Relaxed structures from a DFT study of an N vacancy near the interface of Si3N4 on Si(111)

They can include metastable forms and reference structures, such as a clean host or a free molecule. Learned potentials proposed many of the starting structures, and made any amorphous part.

A periodic cell (H25N82Si172, charge -1), relaxed in r2SCAN:
279
Lattice="11.5491 0 0 0 13.3358 0 -0.9832 0.6514 26.3475" pbc="T T T"
Si 7.462 6.512 0.405
Si 11.185 6.685 0.418
Si 3.495 6.893 0.561
Si 11.243 0.335 0.742
Si 1.581 3.353 0.688
Si 5.252 3.596 0.711
Si 5.689 10.193 0.683
Si 1.74 10.371 0.699
Si 3.557 0.22 0.816
Si 9.331 10.233 0.913
Si 9.327 3.412 1.002
Si 7.526 0.187 1.127
Si 1.6 5.663 1.316
Si 11.34 9.021 1.257
Si 3.63 9.121 1.348
Si 5.431 5.792 1.429
Si 7.479 8.852 1.37
Si 5.505 12.394 1.545
Si 7.243 2.476 1.585
Si 9.337 5.692 1.567
Si 1.603 12.514 1.605
Si 3.501 2.396 1.678
Si 11.255 2.401 1.801
Si 9.461 12.415 1.792
Si 1.638 5.696 3.746
Si 11.325 9.033 3.719
Si 3.613 9.071 3.743
Si 5.499 5.772 3.822
Si 7.45 8.989 3.776
Si 7.38 2.433 3.931
Si 9.357 5.737 3.911
Si 1.644 12.445 3.944
Si 5.503 12.415 3.888
Si 3.575 2.397 3.995
Si 11.279 2.38 4.093
Si 9.428 12.397 4.077
Si 1.688 7.927 4.547
Si 3.573 4.644 4.648
Si 5.504 7.973 4.633
Si 9.396 7.966 4.621
Si 7.43 11.249 4.605
Si 3.583 11.276 4.608
Si 5.503 1.287 4.741
Si 11.287 4.633 4.697
Si 7.406 4.651 4.677
Si 11.335 11.227 4.7
Si 1.667 1.292 4.813
Si 9.305 1.302 4.777
Si 1.691 7.926 6.938
Si 3.591 4.616 7.031
Si 7.432 4.627 7.032
Si 11.276 4.613 7.049
Si 9.374 7.947 6.984
Si 5.504 7.964 6.999
Si -0.237 11.275 7.039
Si 3.598 11.275 6.955
Si 7.414 11.278 6.981
Si 1.675 1.285 7.141
Si 5.52 1.286 7.083
Si 9.321 1.28 7.12
Si 1.692 10.155 7.731
Si 9.349 10.175 7.725
Si -0.241 6.837 7.766
Si 3.6 6.823 7.805
Si 7.423 6.849 7.779
Si 5.499 10.183 7.802
Si 3.612 13.469 7.815
Si 1.651 3.529 7.869
Si 5.53 3.518 7.865
Si 9.337 3.502 7.874
Si -0.271 13.515 7.863
Si 7.4 13.48 7.897
Si 9.345 10.17 10.045
Si -0.238 6.819 10.111
Si 7.404 6.827 10.133
Si 1.691 10.181 10.053
Si 3.632 13.458 10.148
Si 1.642 3.522 10.239
Si 9.332 3.475 10.248
Si 3.621 6.788 10.172
Si 5.495 10.182 10.168
Si -0.262 13.542 10.23
Si 5.565 3.507 10.251
Si 7.395 13.474 10.284
Si -0.253 9.076 10.721
Si 3.605 2.358 10.843
Si 3.558 9.023 10.849
Si 9.345 5.739 10.868
Si 7.438 9.055 10.852
Si 1.692 12.393 10.896
Si 9.367 12.354 10.897
Si 1.677 5.756 11.017
Si -0.287 2.438 11.12
Si 5.537 5.719 11.108
Si 5.469 12.351 11.135
Si 7.436 2.342 11.178
Si -0.277 9.071 13.006
Si 3.591 2.344 13.141
Si 9.341 5.8 13.187
Si 3.479 9.034 13.161
Si 7.388 9.065 13.172
Si 9.383 12.328 13.214
Si 1.679 12.44 13.233
Si 1.762 5.798 13.404
Si 7.457 2.296 13.65
Si -0.307 2.562 13.55
Si 5.572 5.719 13.551
Si 5.401 12.303 13.575
Si 9.363 8.041 13.88
Si -0.194 11.239 13.893
Si 1.652 1.357 14.043
Si 5.426 8.066 14.021
Si 7.452 11.231 14.033
Si 3.618 4.471 14.108
Si 1.529 8.051 14.079
Si -0.269 5.022 14.198
Si 3.395 11.102 14.196
Si 9.528 1.055 14.291
Si 5.291 1.2 14.348
Si 7.61 4.656 14.329
H 7.642 11.012 15.5
N 9.688 8.218 15.593
N 0.165 11.205 15.628
N 3.481 3.884 15.715
N 5.36 8.621 15.661
N 1.924 1.458 15.755
H 7.02 2.152 15.763
N -0.565 5.856 15.812
N 1.043 8.412 15.8
N 3.013 10.423 15.831
N 9.845 13.546 15.835
N 8.038 4.842 16.024
H 9.362 9.099 15.982
N 4.743 1.22 16.075
Si 3.315 2.243 16.338
Si -0.42 7.599 16.315
H 6.07 8.209 16.265
Si 1.339 10.088 16.331
H 1.523 0.76 16.389
H -0.399 3.131 16.597
Si 9.678 4.995 16.61
N 10.16 3.336 16.698
Si 4.299 9.527 16.665
Si -0.575 12.378 16.658
N 7.102 2.26 16.773
Si 7.046 3.955 17.237
N 7.018 12.975 17.227
Si 8.743 13.284 17.154
Si 3.984 4.406 17.305
Si 5.927 1.137 17.373
N 5.59 4.657 17.489
H 8.227 7.83 17.534
H 3.552 12.379 17.541
H 3.226 7.596 17.574
N 9.669 11.856 17.634
N 5.222 10.534 17.696
N 0.646 13.043 17.735
H 1.977 5.485 17.784
N 3.654 8.479 17.845
N 3.252 2.871 17.919
N 10.866 8.122 18.044
N 1.013 10.392 18.024
Si 6.61 11.474 18.036
N 2.936 5.543 18.109
H 0.333 0.562 18.192
Si 9.54 2.662 18.151
N 9.59 5.762 18.153
N 9.303 0.995 18.373
Si 9.305 7.389 18.411
N 7.854 10.325 18.515
N 3.247 12.15 18.482
N 8.113 3.589 18.596
Si 1.584 11.938 18.703
H 0.058 3.504 18.948
H 9.988 5.27 18.946
N 5.148 1.419 19.023
Si 0.114 9.315 19.037
Si 9.258 11.169 19.119
N -0.658 2.84 19.211
Si 4.464 11.147 19.193
N 6.134 8.084 19.382
Si 4.437 8.367 19.36
H 7.303 0.973 19.517
Si 3.78 2.533 19.476
N 5.901 12.056 19.48
Si 7.359 9.219 19.672
Si 3.119 5.574 19.825
Si 8.682 0.609 19.913
H 1.629 1.902 19.953
N 8.501 7.742 19.988
N 10.375 10.136 19.979
Si 7.762 4.123 20.151
Si 5.651 13.582 20.185
N 4.089 4.141 20.295
N 6.607 5.379 20.286
N 3.719 7.14 20.263
N 4.141 9.815 20.299
N 8.622 12.277 20.299
N 1.197 8.985 20.359
N 1.58 11.972 20.431
N 2.478 1.922 20.514
Si 6.855 6.975 20.464
N 1.58 6.068 20.603
Si 10.395 3.083 20.816
H 9.109 7.835 20.815
N 9.254 4.399 20.902
Si 2.175 7.663 20.929
N 9.205 1.751 21.094
N 6.767 3.182 21.223
N 7.236 9.905 21.207
Si 5.525 4.383 21.253
Si 1.434 10.497 21.348
N 4.431 12.989 21.295
N 6.662 0.613 21.588
N 0.249 3.709 21.554
Si 2.823 12.541 21.632
Si 7.791 11.506 21.722
Si 0.626 5.333 21.781
Si 10.29 10.098 21.761
Si 7.682 1.947 21.969
N 6.594 7.325 22.133
Si 3.781 9.638 22.088
Si 2.122 1.979 22.24
N 10.711 6.176 22.272
N 2.793 10.96 22.352
Si 9.497 4.97 22.47
N 2.594 8.315 22.467
Si 6.65 8.94 22.537
N 0.204 10.543 22.482
N 9.172 11.111 22.598
Si 5.565 13.129 22.599
N 9.784 8.663 22.703
N 2.447 13.671 22.807
N 5.239 4.995 22.882
N 6.583 11.85 23.01
N 5.128 9.505 23.076
N 3.464 2.647 23.218
N 0.753 2.066 23.309
N 1.396 5.028 23.291
N 8.123 5.462 23.284
Si 6.538 6.087 23.375
N 10.128 3.752 23.537
Si -0.813 7.397 23.487
Si 0.32 3.705 23.58
N 7.93 1.954 23.66
Si 9.031 9.829 23.77
Si 1.532 8.285 23.906
Si 3.379 1.073 24.039
Si 4.423 3.857 23.985
H 1.563 5.697 24.028
N 5.06 13.921 24.038
N 7.384 9.483 24.053
Si 6.023 10.606 24.075
Si 0.407 10.294 24.192
Si 6.451 1.598 24.548
Si 9.26 2.727 24.594
N 5.72 3.075 24.835
H 3.199 6.909 24.764
Si 8.492 5.702 24.944
N 10.322 10.078 24.869
Si 0.672 1.779 24.986
N 9.867 6.857 25.045
H 6.439 3.748 25.101
N 6.844 6.451 25.129
H 1.63 12.136 25.122
N 2.496 7.535 25.151
H 5.077 12.249 25.208
N 0.899 11.465 25.337
N 2.263 0.998 25.427
N 10.413 1.485 25.378
N 0.696 3.468 25.401
N 3.738 4.573 25.389
H 2.725 4.653 25.36
H 10.176 10.93 25.4
N 5.151 11.242 25.374
N 8.594 4.058 25.62
H 7.752 13.388 25.585
H 8.209 11.257 25.813
N 7.145 0.816 25.856

A periodic cell (H25N82Si172, charge +1), relaxed in r2SCAN:
279
Lattice="11.5491 0 0 0 13.3358 0 -0.9832 0.6514 26.3475" pbc="T T T"
Si 7.424 6.519 0.433
Si 1.606 3.394 0.507
Si 11.147 6.696 0.478
Si 3.514 6.941 0.577
Si 11.221 0.332 0.739
Si 5.271 3.622 0.692
Si 5.696 10.217 0.72
Si 3.508 0.211 0.787
Si 1.776 10.248 0.757
Si 9.343 3.41 0.992
Si 9.304 10.249 0.982
Si 7.495 0.203 1.145
Si 1.606 5.681 1.239
Si 7.465 8.849 1.408
Si 11.318 9.002 1.363
Si 5.411 5.797 1.479
Si 3.683 9.111 1.462
Si 1.576 12.459 1.543
Si 3.488 2.408 1.581
Si 7.256 2.5 1.598
Si 9.307 5.686 1.585
Si 5.473 12.419 1.551
Si 11.313 2.429 1.73
Si 9.435 12.445 1.818
Si 1.658 5.702 3.704
Si 7.441 8.999 3.808
Si 11.323 9.038 3.787
Si 3.63 9.079 3.826
Si 3.559 2.411 3.924
Si 7.383 2.444 3.938
Si 9.351 5.734 3.928
Si 5.499 5.776 3.858
Si 1.633 12.43 3.904
Si 5.488 12.429 3.893
Si 11.301 2.399 4.038
Si 9.42 12.414 4.097
Si 3.569 4.641 4.639
Si 1.697 7.919 4.56
Si 9.384 7.962 4.64
Si 3.574 11.295 4.625
Si 7.418 11.265 4.612
Si 5.486 1.307 4.713
Si 11.303 4.643 4.671
Si 7.405 4.653 4.698
Si 5.515 7.97 4.68
Si 11.328 11.246 4.713
Si 1.67 1.29 4.767
Si 9.322 1.328 4.758
Si -0.263 4.62 7.032
Si 3.588 4.616 7.026
Si 7.435 4.635 7.048
Si 1.694 7.923 6.951
Si 5.51 7.968 7.034
Si 9.375 7.953 7.001
Si -0.236 11.285 7.048
Si 3.592 11.29 6.967
Si 7.41 11.29 6.985
Si 1.678 1.289 7.108
Si 5.512 1.302 7.063
Si 9.333 1.298 7.105
Si 1.691 10.158 7.73
Si 9.347 10.186 7.723
Si -0.239 6.838 7.768
Si 3.603 6.82 7.812
Si 7.429 6.853 7.798
Si 5.496 10.196 7.807
Si 3.61 13.484 7.808
Si -0.267 0.194 7.853
Si 1.652 3.528 7.856
Si 5.529 3.525 7.863
Si 9.347 3.513 7.868
Si 7.402 13.5 7.873
Si 9.347 10.182 10.044
Si -0.232 6.823 10.113
Si 7.413 6.835 10.146
Si 1.691 10.185 10.051
Si 3.632 13.469 10.14
Si 1.645 3.527 10.23
Si 5.567 3.517 10.25
Si 9.34 3.485 10.244
Si 3.627 6.791 10.179
Si 5.496 10.194 10.17
Si -0.258 13.556 10.221
Si 7.397 13.489 10.266
Si -0.254 9.082 10.716
Si 3.608 2.365 10.833
Si 3.559 9.029 10.843
Si 7.441 9.069 10.848
Si 9.352 5.744 10.87
Si 1.692 12.401 10.881
Si 9.368 12.37 10.885
Si 1.683 5.76 11.013
Si -0.283 2.449 11.116
Si 5.547 5.727 11.113
Si 5.472 12.365 11.121
Si 7.441 2.353 11.166
Si -0.277 9.079 13.001
Si 3.601 2.352 13.128
Si 9.354 5.806 13.187
Si 3.481 9.046 13.155
Si 7.393 9.081 13.167
Si 9.38 12.342 13.205
Si 1.675 12.451 13.217
Si 1.778 5.804 13.399
Si -0.3 2.572 13.548
Si 7.464 2.307 13.64
Si 5.593 5.732 13.558
Si 5.404 12.317 13.562
Si 9.362 8.046 13.871
Si -0.198 11.251 13.881
Si 1.659 1.366 14.027
Si 5.431 8.084 14.013
Si 7.452 11.246 14.029
Si 3.642 4.477 14.089
Si 1.531 8.06 14.069
Si -0.251 5.032 14.191
Si 3.393 11.121 14.178
Si 9.532 1.067 14.284
Si 5.308 1.212 14.335
Si 7.634 4.655 14.333
H 7.639 11.04 15.499
N 9.68 8.22 15.591
N 5.373 8.671 15.645
N 0.151 11.22 15.623
N 1.937 1.458 15.74
N 3.525 3.875 15.694
H 7.094 2.122 15.78
N -0.541 5.866 15.812
N 1.041 8.427 15.795
N 3.004 10.452 15.823
N 9.846 13.582 15.846
N 8.094 4.802 16.031
H 9.374 9.114 15.964
N 4.766 1.228 16.071
H 6.116 8.309 16.24
Si 3.329 2.239 16.315
Si -0.421 7.608 16.298
Si 1.332 10.104 16.313
H 1.532 0.766 16.373
H -0.301 3.153 16.632
Si 9.724 4.996 16.622
Si 4.293 9.557 16.641
Si -0.585 12.397 16.646
N 7.16 2.227 16.793
N 10.275 3.369 16.817
Si 7.109 3.923 17.246
Si 8.755 13.348 17.176
Si 4.035 4.387 17.275
N 7.033 12.995 17.265
Si 5.939 1.141 17.366
N 5.64 4.599 17.509
H 3.224 7.617 17.526
H 8.184 7.834 17.523
N 9.666 11.892 17.641
H 3.539 12.413 17.575
H 2.021 5.465 17.669
N 5.214 10.549 17.698
N 0.645 13.05 17.729
N 3.641 8.5 17.815
N 3.253 2.87 17.899
N 2.964 5.537 18.038
N 10.843 8.144 18.036
N 1.006 10.398 18.019
Si 6.607 11.489 18.037
H 0.323 0.563 18.19
Si 9.645 2.693 18.248
N 9.59 5.785 18.153
N 9.38 1.022 18.416
Si 9.281 7.409 18.382
N 7.849 10.341 18.519
N 3.233 12.159 18.51
N 8.177 3.587 18.624
Si 1.565 11.941 18.695
H 10.132 5.366 18.901
N 5.14 1.421 19.019
Si 0.087 9.334 19.011
H 0.158 3.494 19.109
Si 9.241 11.203 19.11
Si 4.454 11.145 19.191
Si 4.429 8.368 19.317
N -0.588 2.868 19.387
N 6.121 8.095 19.366
H 7.335 1.052 19.544
Si 3.767 2.537 19.453
N 5.896 12.047 19.497
Si 3.094 5.566 19.746
Si 7.342 9.231 19.662
Si 8.702 0.65 19.929
H 1.63 1.762 19.922
N 8.48 7.758 19.979
N 10.352 10.151 19.98
Si 7.795 4.152 20.153
N 3.703 7.121 20.191
Si 5.609 13.577 20.173
N 4.067 4.146 20.279
N 6.614 5.391 20.276
N 4.111 9.8 20.293
N 8.6 12.31 20.293
N 1.155 8.997 20.36
N 1.534 11.967 20.436
N 2.45 1.94 20.499
N 1.516 6.087 20.491
Si 6.835 6.989 20.453
Si 2.172 7.668 20.827
H 9.094 7.844 20.796
N 9.288 4.484 20.919
Si 10.388 3.127 20.96
N 9.195 1.787 21.149
N 6.783 3.211 21.222
Si 5.52 4.392 21.219
N 7.192 9.912 21.203
Si 1.411 10.486 21.331
N 4.391 12.968 21.278
N 6.61 0.623 21.579
Si 2.793 12.519 21.621
N 0.337 3.856 21.745
Si 10.22 10.08 21.731
Si 7.729 11.535 21.683
Si 0.657 5.513 21.835
Si 7.637 1.948 21.971
N 6.539 7.335 22.125
Si 3.743 9.615 22.069
Si 2.083 1.946 22.212
N -0.826 6.191 22.445
N 2.61 8.254 22.404
N 2.747 10.935 22.353
Si 9.441 5.029 22.497
Si 6.589 8.951 22.526
N 0.166 10.503 22.485
N 9.124 11.126 22.551
Si 5.512 13.13 22.583
N 9.75 8.691 22.749
N 2.429 13.657 22.792
N 5.212 4.98 22.863
N 6.534 11.856 23.002
H 2.607 5.493 23.102
N 5.067 9.502 23.091
N 0.62 1.921 23.209
N 3.352 2.684 23.243
N 1.648 5.811 23.248
N 8.089 5.525 23.308
N 9.98 3.64 23.418
Si 6.483 6.106 23.383
Si 0.126 3.534 23.484
Si -0.88 7.46 23.614
N 7.836 1.923 23.671
Si 1.713 7.507 23.729
Si 8.93 9.881 23.739
Si 3.318 1.075 24.037
Si 4.404 3.857 23.991
N 4.988 13.912 24.019
N 7.318 9.5 24.053
Si 0.123 10.607 24.133
Si 5.96 10.623 24.072
Si 6.378 1.546 24.562
Si 9.147 2.697 24.59
N 10.204 10.228 24.845
Si 0.607 1.728 24.917
N 5.616 3.003 24.876
H 3.492 8.254 24.898
Si 8.418 5.739 24.982
N 6.782 6.475 25.141
N 9.791 6.91 25.102
H 2.102 11.353 25.081
N 0.652 3.502 25.172
H 6.301 3.683 25.205
N 2.643 7.754 25.16
H 5.009 12.249 25.222
H 3.281 5.528 25.301
N 1.168 11.038 25.322
N 2.181 0.999 25.396
N 10.367 1.479 25.359
N 3.869 4.708 25.37
N 5.078 11.239 25.375
N 8.571 4.071 25.594
H 7.703 13.353 25.606
H 10.011 10.754 25.688
N 7.088 0.778 25.864
H 8.171 11.24 25.873

A periodic cell (H25N82Si172, charge +1), relaxed in r2SCAN:
279
Lattice="11.5491 0 0 0 13.3358 0 -0.9832 0.6514 26.3475" pbc="T T T"
Si 1.605 3.401 0.483
Si 7.408 6.537 0.472
Si 11.141 6.734 0.517
Si 3.603 6.952 0.593
Si 11.223 0.313 0.733
Si 5.26 3.636 0.686
Si 1.797 10.194 0.658
Si 5.696 10.228 0.721
Si 3.494 0.2 0.767
Si 9.365 10.245 0.909
Si 9.319 3.372 1.004
Si 7.496 0.199 1.148
Si 1.637 5.7 1.181
Si 7.494 8.883 1.375
Si 11.345 9.015 1.354
Si 5.429 5.781 1.543
Si 3.692 9.124 1.477
Si 1.578 12.407 1.491
Si 5.469 12.426 1.55
Si 3.482 2.401 1.556
Si 7.234 2.492 1.622
Si 9.312 5.675 1.588
Si 11.321 2.424 1.709
Si 9.437 12.427 1.799
Si 1.668 5.705 3.67
Si 7.459 8.997 3.786
Si 11.333 9.034 3.775
Si 3.642 9.073 3.831
Si 3.561 2.405 3.906
Si 9.347 5.709 3.937
Si 5.509 5.76 3.902
Si 1.636 12.407 3.865
Si 5.487 12.424 3.891
Si 7.382 2.428 3.956
Si 11.305 2.392 4.02
Si 9.427 12.398 4.081
Si 3.562 4.632 4.637
Si 1.705 7.914 4.552
Si 9.396 7.952 4.623
Si 3.575 11.288 4.622
Si 7.423 11.26 4.604
Si 1.673 1.271 4.739
Si 5.48 1.298 4.717
Si 9.331 1.314 4.747
Si 7.411 4.633 4.725
Si 11.318 4.637 4.654
Si 5.533 7.971 4.677
Si 11.336 11.236 4.705
Si 1.7 7.918 6.943
Si -0.255 4.617 7.021
Si 3.588 4.611 7.024
Si 9.38 7.945 6.989
Si 5.523 7.967 7.03
Si -0.23 11.283 7.04
Si 3.595 11.289 6.964
Si 7.415 11.286 6.978
Si 1.681 1.282 7.087
Si 5.511 1.297 7.065
Si 9.339 1.29 7.097
Si 7.442 4.626 7.066
Si 1.694 10.154 7.724
Si 9.354 10.181 7.713
Si -0.232 6.834 7.761
Si 3.611 6.818 7.804
Si 7.438 6.851 7.799
Si 5.5 10.195 7.803
Si -0.26 13.525 7.847
Si 3.61 13.482 7.808
Si 1.655 3.519 7.85
Si 5.529 3.52 7.866
Si 9.359 3.505 7.866
Si 7.406 13.497 7.867
Si 1.694 10.186 10.046
Si 9.352 10.182 10.036
Si -0.228 6.822 10.107
Si 7.419 6.836 10.146
Si 3.633 13.471 10.141
Si 1.647 3.524 10.227
Si 9.348 3.482 10.243
Si 3.633 6.791 10.172
Si 5.499 10.195 10.166
Si -0.253 13.557 10.217
Si 5.569 3.516 10.252
Si 7.401 13.488 10.262
Si -0.249 9.081 10.712
Si 3.611 2.367 10.838
Si 3.562 9.03 10.838
Si 7.446 9.071 10.843
Si 9.359 5.743 10.867
Si 1.695 12.401 10.882
Si 9.373 12.37 10.881
Si 1.688 5.759 11.008
Si -0.278 2.447 11.119
Si 5.552 5.728 11.11
Si 5.475 12.367 11.119
Si 7.446 2.352 11.164
Si -0.273 9.083 12.998
Si 3.604 2.361 13.134
Si 3.482 9.05 13.149
Si 9.36 5.809 13.184
Si 7.399 9.086 13.161
Si 9.383 12.345 13.203
Si 1.676 12.459 13.219
Si 1.782 5.808 13.396
Si 7.47 2.308 13.641
Si -0.295 2.574 13.551
Si 5.598 5.738 13.554
Si 5.405 12.321 13.56
Si 9.367 8.05 13.868
Si -0.196 11.256 13.882
Si 1.665 1.373 14.035
Si 5.436 8.09 14.002
Si 7.454 11.249 14.027
Si 3.646 4.488 14.096
Si 1.534 8.064 14.068
Si -0.246 5.035 14.191
Si 3.391 11.126 14.175
Si 9.538 1.067 14.288
Si 5.312 1.217 14.336
Si 7.639 4.66 14.329
H 7.643 11.042 15.497
N 9.683 8.223 15.587
N 5.379 8.682 15.631
N 0.15 11.221 15.624
N 1.944 1.476 15.748
N 3.531 3.899 15.707
H 7.092 2.14 15.781
N -0.538 5.87 15.81
N 1.043 8.429 15.795
N 3.001 10.455 15.817
N 9.856 13.584 15.851
N 8.095 4.812 16.03
H 9.38 9.121 15.958
N 4.769 1.238 16.071
H 6.124 8.325 16.227
Si 3.339 2.257 16.32
Si -0.419 7.612 16.299
Si 1.33 10.106 16.317
H 1.54 0.784 16.385
H -0.294 3.163 16.627
Si 9.725 5.006 16.622
Si 4.3 9.569 16.627
Si -0.576 12.398 16.653
N 7.153 2.25 16.794
N 10.289 3.386 16.839
Si 7.105 3.941 17.246
Si 8.773 13.359 17.186
Si 4.03 4.408 17.296
N 7.051 13.015 17.257
Si 5.944 1.153 17.366
N 5.639 4.624 17.529
H 3.217 7.636 17.524
H 8.17 7.837 17.509
H 3.507 12.451 17.591
H 1.993 5.425 17.718
N 5.22 10.573 17.669
N 9.68 11.907 17.664
N 0.655 13.055 17.731
N 3.657 8.509 17.803
N 3.265 2.883 17.904
N 10.841 8.146 18.036
N 0.993 10.399 18.02
Si 6.616 11.506 18.019
N 2.933 5.526 18.086
H 0.318 0.56 18.194
N 9.586 5.798 18.153
Si 9.661 2.71 18.266
N 9.403 1.038 18.424
Si 9.271 7.426 18.37
N 7.858 10.366 18.523
N 3.217 12.166 18.522
N 8.182 3.599 18.619
Si 1.55 11.932 18.712
H 10.21 5.422 18.859
N 5.14 1.434 19.019
Si 0.101 9.318 19.026
H 0.203 3.478 19.145
Si 9.258 11.207 19.132
Si 4.461 11.162 19.168
Si 4.436 8.384 19.308
N -0.572 2.888 19.421
N 6.131 8.134 19.378
Si 3.776 2.562 19.46
N 5.896 12.069 19.466
H 7.362 1.062 19.553
Si 7.353 9.27 19.677
Si 3.091 5.571 19.796
Si 8.723 0.654 19.935
H 1.691 1.623 19.931
N 8.477 7.78 19.969
N 10.349 10.132 20.006
Si 7.788 4.163 20.138
N 3.733 7.123 20.176
Si 5.577 13.572 20.164
N 4.085 4.157 20.307
N 6.632 5.421 20.298
N 1.217 8.975 20.32
N 4.137 9.828 20.268
N 8.634 12.319 20.331
N 2.445 2.002 20.499
Si 6.837 7.025 20.459
N 1.492 11.952 20.454
N 1.561 6.101 20.634
H 9.108 7.873 20.767
N 9.268 4.463 20.926
Si 2.231 7.687 20.858
Si 10.393 3.127 20.983
N 9.197 1.789 21.162
N 6.791 3.229 21.219
Si 5.539 4.412 21.228
N 7.244 9.959 21.221
N 4.375 12.922 21.268
Si 1.374 10.451 21.353
N 6.563 0.65 21.556
Si 2.761 12.505 21.627
Si 7.8 11.559 21.743
N 0.318 3.967 21.843
Si 10.211 10.064 21.773
Si 7.617 1.94 21.952
Si 0.634 5.641 21.983
Si 3.787 9.678 22.033
N 6.537 7.384 22.14
Si 2.079 1.972 22.208
N 10.609 6.227 22.433
N 2.744 8.293 22.389
N 2.726 10.937 22.353
Si 9.444 4.952 22.495
Si 6.625 9.01 22.543
N 0.165 10.254 22.498
N 9.185 11.166 22.645
Si 5.501 13.124 22.565
N 9.492 8.674 22.72
N 2.431 13.69 22.761
N 5.301 4.978 22.891
N 6.584 11.914 23.03
N 5.104 9.593 23.062
N 0.584 1.908 23.176
N 3.336 2.714 23.253
N 9.911 3.591 23.435
N 8.259 5.823 23.361
Si 6.485 6.177 23.404
Si 0.064 3.498 23.502
N 1.437 6.117 23.459
Si 9.727 7.202 23.485
N 7.787 1.896 23.654
H 2.271 5.578 23.686
Si 1.87 7.794 23.823
Si 8.945 9.925 23.837
Si 3.304 1.082 24.025
Si 4.413 3.871 24.001
N 4.96 13.896 24.003
N 7.311 9.546 24.099
Si 0.35 9.745 24.146
Si 5.975 10.679 24.087
Si 6.341 1.516 24.557
Si 9.093 2.62 24.597
Si 0.584 1.69 24.89
N 5.568 2.962 24.901
N 10.293 9.871 24.876
H 3.8 8.212 25
H 2.035 11.154 24.989
Si 8.329 5.688 25.15
N 0.631 3.48 25.153
N 6.713 6.447 25.163
N 9.632 6.899 25.202
N 2.936 7.707 25.193
H 4.925 12.265 25.21
N 10.338 1.459 25.347
H 6.244 3.625 25.277
H 3.576 5.726 25.28
N 1.121 10.805 25.26
N 2.163 0.99 25.374
N 3.89 4.761 25.363
N 5.071 11.269 25.384
H 10.338 10.69 25.47
N 8.476 3.999 25.581
H 7.681 13.341 25.602
H 8.314 11.249 25.789
N 7.086 0.783 25.861
